Relaxed surfaces of LaNpF6 (Amm2)

Miller indices refer to the conventional cell with roughly a = 7.3 Å, b = 4.1 Å, c = 7.4 Å. A slab's termination, or an adsorbate's site, needn't be the most stable one. Unless it was free, the lattice is the bulk crystal's, which may come from another functional.

A (001) slab (18 F, 3 La and 3 Np atoms, net moment 12 μB), relaxed in r2SCAN with the first 10 atoms held:
24
Lattice="4.1036 0 0 0 7.3014 0 0 0 26.4438" pbc="T T F"
F 2.052 0 11.385
F 2.052 3.651 11.439
F 0 1.253 12.606
F 0 6.049 12.606
Np 0 3.651 12.671
La 2.052 0 13.78
F 2.052 2.421 13.824
F 2.052 4.881 13.824
F 0 0 15.005
F 0 3.651 15.059
F 0 3.651 7.88
F 2.052 1.277 9.006
F 2.052 6.024 9.006
Np 2.052 3.651 9.102
La 0 0 10.115
F 0 2.402 10.264
F 0 4.9 10.264
F 2.052 1.267 16.186
F 2.052 6.034 16.186
Np 2.052 3.651 16.288
La 0 0 17.366
F 0 2.397 17.394
F 0 4.904 17.394
F 2.052 0 18.599
